Relaxed structures: I41/amd Sn(110) on Fm-3m Pd(111)

6 cells of Sn(110) on 12 of Pd(111), with [1-10] along [01-1]; the film is strained by +0.2% and −0.1% in the plane and +0.1% along its normal. The learned potential PET-MAD placed the film on the substrate, for up to three pairs of terminations. DFT then relaxed up to 6 Å on each side of the interface, with the rest of the substrate held and the rest of the film rigid, and the same atoms of each slab alone.

The interface (Pd72Sn36), relaxed in r2SCAN+rVV10:
108
Lattice="-4.1336 -7.1597 0 8.2673 -4.7731 0 0 0 38.4" pbc="T T F"
Pd 2.758 -11.138 7.372
Pd -1.375 -8.751 7.372
Pd 1.381 -8.751 7.372
Pd 4.136 -8.751 7.372
Pd -2.753 -6.365 7.372
Pd 0.003 -6.365 7.372
Pd 2.758 -6.365 7.372
Pd 5.514 -6.365 7.372
Pd -1.375 -3.978 7.372
Pd 1.381 -3.978 7.372
Pd 4.136 -3.978 7.372
Pd 0.003 -1.591 7.372
Pd 4.135 -10.345 9.627
Pd 0.001 -7.958 9.627
Pd 2.757 -7.958 9.627
Pd 5.513 -7.958 9.627
Pd -1.377 -5.572 9.627
Pd 1.379 -5.572 9.627
Pd 4.135 -5.572 9.627
Pd 6.89 -5.572 9.627
Pd 0.001 -3.185 9.627
Pd 2.757 -3.185 9.627
Pd 5.513 -3.185 9.627
Pd 1.379 -0.799 9.627
Pd 2.756 -9.546 11.855
Pd -1.378 -7.16 11.855
Pd 1.378 -7.16 11.855
Pd 4.134 -7.16 11.855
Pd -2.756 -4.773 11.855
Pd 0 -4.773 11.855
Pd 2.756 -4.773 11.855
Pd 5.511 -4.773 11.855
Pd -1.378 -2.387 11.855
Pd 1.378 -2.387 11.855
Pd 4.134 -2.387 11.855
Pd 0 0 11.855
Pd 2.77 -11.143 14.097
Pd 1.395 -8.75 14.086
Pd 4.144 -8.757 14.098
Pd -2.751 -6.37 14.084
Pd 0.01 -6.37 14.074
Pd 2.769 -6.373 14.092
Pd 5.527 -6.367 14.083
Pd -1.368 -3.979 14.087
Pd 1.387 -3.979 14.091
Pd 4.148 -3.979 14.08
Pd 0.006 -1.599 14.089
Pd 2.766 -1.598 14.082
Pd 1.392 -10.311 16.322
Pd 0.002 -7.957 16.314
Pd 5.512 -7.928 16.334
Pd -1.362 -5.568 16.296
Pd 1.37 -5.561 16.316
Pd 4.147 -5.579 16.306
Pd 6.909 -5.564 16.347
Pd 2.777 -3.183 16.328
Pd 1.366 -0.805 16.321
Pd 4.14 -10.353 16.353
Pd 2.769 -7.949 16.369
Pd -0.007 -3.174 16.355
Pd -1.439 -7.187 18.534
Pd 2.773 -4.847 18.543
Pd -2.686 -4.739 18.519
Pd 5.508 -4.701 18.516
Pd 0.048 -9.526 18.64
Pd 1.305 -7.119 18.609
Pd 0 -4.727 18.624
Pd 1.437 -2.431 18.623
Pd 2.797 -9.582 18.675
Pd 4.101 -7.185 18.71
Pd 6.845 -7.141 18.687
Pd 0.006 -0.024 18.72
Sn 4.623 -10.259 20.736
Sn 2.376 -8.053 20.741
Sn -0.348 -6.318 20.669
Sn 5.351 -5.949 20.706
Sn 2.882 -3.454 20.668
Sn 0.112 -1.84 20.766
Sn -1.765 -3.581 22.676
Sn 0.424 -9.316 22.765
Sn -2.243 -7.748 22.819
Sn 1.131 -4.872 22.796
Sn 6.953 -4.027 22.884
Sn 3.695 -6.675 23.059
Sn 3.596 -8.996 24.893
Sn 0.809 -7.195 24.873
Sn 7.009 -6.213 24.869
Sn -1.952 -5.647 24.906
Sn 4.197 -4.377 24.909
Sn 1.476 -2.806 24.901
Sn 1.785 -10.194 26.923
Sn -0.971 -8.603 26.923
Sn 5.23 -7.41 26.923
Sn -3.727 -7.012 26.923
Sn 2.474 -5.819 26.923
Sn -0.282 -4.228 26.923
Sn 4.885 -9.597 29.059
Sn 2.129 -8.006 29.059
Sn -0.627 -6.415 29.059
Sn 5.574 -5.221 29.059
Sn 2.818 -3.63 29.059
Sn 0.062 -2.039 29.059
Sn 3.163 -10.989 31.046
Sn 0.407 -9.398 31.046
Sn -2.349 -7.807 31.046
Sn 3.852 -6.614 31.046
Sn 1.096 -5.023 31.046
Sn -1.66 -3.432 31.046

The strained slab of I41/amd Sn(110) alone (Sn36), relaxed in r2SCAN+rVV10:
36
Lattice="-4.1336 -7.1597 0 8.2673 -4.7731 0 0 0 24" pbc="T T F"
Sn 2.487 -8.653 6.847
Sn -0.271 -7.065 6.845
Sn 5.931 -5.868 6.847
Sn -3.026 -5.471 6.846
Sn 3.175 -4.28 6.846
Sn 0.417 -2.688 6.845
Sn 2.949 -11.115 8.805
Sn 0.192 -9.527 8.803
Sn -2.564 -7.935 8.802
Sn 3.636 -6.74 8.805
Sn 0.879 -5.151 8.802
Sn -1.876 -3.558 8.805
Sn 3.881 -9.163 10.981
Sn 1.125 -7.572 10.98
Sn 7.324 -6.378 10.98
Sn -1.63 -5.982 10.98
Sn 4.568 -4.787 10.98
Sn 1.813 -3.196 10.979
Sn 1.782 -10.18 13.004
Sn -0.974 -8.589 13.004
Sn 5.226 -7.395 13.004
Sn -3.73 -6.997 13.004
Sn 2.471 -5.804 13.004
Sn -0.285 -4.213 13.004
Sn 4.881 -9.582 15.14
Sn 2.126 -7.991 15.14
Sn -0.63 -6.4 15.14
Sn 5.57 -5.207 15.14
Sn 2.815 -3.616 15.14
Sn 0.059 -2.025 15.14
Sn 3.159 -10.975 17.127
Sn 0.404 -9.383 17.127
Sn -2.352 -7.793 17.127
Sn 3.848 -6.599 17.127
Sn 1.093 -5.008 17.127
Sn -1.663 -3.417 17.127
